Relaxed point defects in NbW2C3 (P-62m)

Each is one defect in a periodic cell, named by the atoms that it adds and removes. Nearby atoms may have rearranged, and its site needn't be the most stable one. Unless it was free, the lattice is the bulk crystal's, which may come from another functional.

One interstitial H atom (C18HNb6W12), relaxed in r2SCAN with the lattice free:
37
Lattice="-2.5675 -4.4474 -11.3844 0 0 -17.0765 5.135 0 22.7687" pbc="T T T"
Nb -2.561 -4.44 -25.62
Nb -2.557 -4.44 -22.77
Nb -2.558 -4.44 -19.925
C -0.79 -4.44 -18.506
C -0.874 -1.521 -18.502
Nb -2.504 -4.44 -17.08
C -0.789 -4.44 -15.65
C -0.875 -1.521 -15.658
W 0.006 -2.958 -14.232
C -0.823 -4.44 -12.825
C -0.872 -1.516 -12.813
Nb -2.561 -4.44 -11.389
H 0.843 -4.44 -11.387
W -0.02 -2.917 -11.387
C -0.824 -4.44 -9.952
C -0.872 -1.514 -9.958
W 0.008 -2.96 -8.541
C -0.796 -4.44 -7.117
C 1.694 -2.913 -7.118
C -0.87 -1.533 -7.125
W 0.01 -2.956 -5.697
C -0.795 -4.44 -4.275
C 1.693 -2.913 -4.274
C -0.869 -1.535 -4.268
W 0.008 -2.959 -2.851
W 2.573 -1.475 -2.847
C 1.696 -2.918 -1.429
W 0.01 -2.955 -0.002
W 2.547 -1.517 -0.003
C 1.696 -2.919 1.426
W 2.575 -1.473 2.843
C 1.697 -2.901 4.26
W 2.577 -1.477 5.687
C 1.698 -2.899 7.116
Nb 2.57 -4.44 8.534
W 2.576 -1.474 8.533
W 2.577 -1.479 11.382
